Relaxed crystal structures

BiVO4 (I41/a), relaxed in r2SCAN+U:
{"group": "I4_1/a", "origin": 2, "cell": {"a": 5.123, "c": 11.618}, "sites": [["Bi", "4a", 0, 0.25, 0.125], ["V", "4b", 0, 0.25, 0.625], ["O", "16f", 0.1394, 0.0011, 0.7038]]}

V2WO8 (Pmmn), relaxed in r2SCAN+U:
{"group": "Pmmn", "origin": 1, "cell": {"a": 19.031, "b": 3.67, "c": 4.079}, "sites": [["W", "2a", 0, 0, 0.0772], ["V", "4f", 0.1897, 0, 0.1033], ["O", "2a", 0, 0, 0.5011], ["O", "2b", 0, 0.5, -0.0105], ["O", "4f", 0.0989, 0, 0.0075], ["O", "4f", 0.1889, 0, 0.4904], ["O", "4f", 0.2912, 0, -0.0085]]}

GaVO4 (P2/c), relaxed in r2SCAN+U:
{"group": "P2/c", "cell": {"a": 4.438, "b": 5.466, "c": 4.76, "beta": 90.48}, "sites": [["Ga", "2f", 0.5, 0.6763, 0.25], ["V", "2e", 0, 0.1787, 0.25], ["O", "4g", 0.2225, 0.8883, 0.4332], ["O", "4g", 0.2611, 0.3779, 0.406]]}

GaVO4 (P-1), relaxed in r2SCAN+U:
{"group": "P-1", "cell": {"a": 4.458, "b": 5.483, "c": 4.792, "alpha": 89.24, "beta": 90.92, "gamma": 86.3}, "sites": [["Ga", "2i", 0.4974, 0.6703, 0.2369], ["V", "2i", 0.0374, 0.1757, 0.2526], ["O", "2i", 0.2193, 0.8868, 0.4229], ["O", "2i", 0.7714, 0.8822, 0.0577], ["O", "2i", 0.2605, 0.3766, 0.4122], ["O", "2i", 0.7368, 0.376, 0.1004]]}

CaV2O6 (Pbcn), relaxed in r2SCAN+U:
{"group": "Pbcn", "cell": {"a": 14.194, "b": 5.704, "c": 5.01}, "sites": [["Ca", "4c", 0, 0.2431, 0.25], ["V", "8d", 0.1659, 0.3112, 0.8035], ["O", "8d", 0.1027, 0.4428, 0.5324], ["O", "8d", 0.0916, 0.104, 0.8893], ["O", "8d", 0.2538, 0.1681, 0.6269]]}

AlVO4 (P-1), relaxed in r2SCAN:
{"group": "P-1", "cell": {"a": 4.374, "b": 5.377, "c": 4.726, "alpha": 88.85, "beta": 90.72, "gamma": 86.28}, "sites": [["Al", "2i", 0.4938, 0.6552, 0.2388], ["V", "2i", 0.0452, 0.1749, 0.2512], ["O", "2i", 0.2229, 0.8812, 0.414], ["O", "2i", 0.7626, 0.8712, 0.0624], ["O", "2i", 0.2702, 0.3813, 0.4179], ["O", "2i", 0.7327, 0.3757, 0.0944]]}

AgVO3 (R3c), relaxed in r2SCAN+U:
{"group": "R3c", "cell": {"a": 5.367, "c": 13.453}, "sites": [["Ag", "6a", 0, 0, 0.255], ["V", "6a", 0, 0, 0.0144], ["O", "18b", 0.1083, 0.3249, 0.0698]]}

HgV2O6 (Pbcn), relaxed in r2SCAN+U:
{"group": "Pbcn", "cell": {"a": 14.44, "b": 5.799, "c": 4.894}, "sites": [["Hg", "4c", 0, 0.2289, 0.25], ["V", "8d", 0.169, 0.3112, 0.7652], ["O", "8d", 0.1092, 0.4229, 0.4727], ["O", "8d", 0.0938, 0.1187, 0.8733], ["O", "8d", 0.2533, 0.1504, 0.591]]}

CdV2O6 (C2/m), relaxed in r2SCAN+U:
{"group": "C2/m", "cell": {"a": 9.896, "b": 3.597, "c": 7.068, "beta": 102.89}, "sites": [["Cd", "2a", 0, 0, 0], ["V", "4i", 0.2345, 0, 0.674], ["O", "4i", 0.0842, 0, 0.7321], ["O", "4i", 0.2476, 0, 0.3962], ["O", "4i", 0.3606, 0, 0.8779]]}
